Relaxed crystal structures

ZnFeSi2O6 (C2/c), relaxed in r2SCAN+U:
{"group": "C2/c", "cell": {"a": 9.813, "b": 9.372, "c": 5.294, "beta": 111.43}, "sites": [["Zn", "4e", 0, 0.236, 0.25], ["Fe", "4e", 0, 0.8976, 0.25], ["Si", "8f", 0.196, 0.416, 0.7282], ["O", "8f", 0.1196, 0.2644, 0.6213], ["O", "8f", 0.1249, 0.0876, 0.1497], ["O", "8f", 0.1453, 0.4734, 0.9716]]}

Sr2FeAlO6 (P4/mmm), relaxed in r2SCANh:
{"group": "P4/mmm", "cell": {"a": 3.781, "c": 7.605}, "sites": [["Sr", "2g", 0, 0, 0.2526], ["Fe", "1c", 0.5, 0.5, 0], ["Al", "1d", 0.5, 0.5, 0.5], ["O", "2e", 0, 0.5, 0.5], ["O", "2f", 0, 0.5, 0], ["O", "2h", 0.5, 0.5, 0.2392]]}

Sr2FeAlO6 (Fm-3m), relaxed in r2SCANh:
{"group": "Fm-3m", "cell": {"a": 7.52}, "sites": [["Sr", "8c", 0.25, 0.25, 0.25], ["Fe", "4a", 0, 0, 0], ["Al", "4b", 0.5, 0.5, 0.5], ["O", "24e", 0.2461, 0, 0]]}
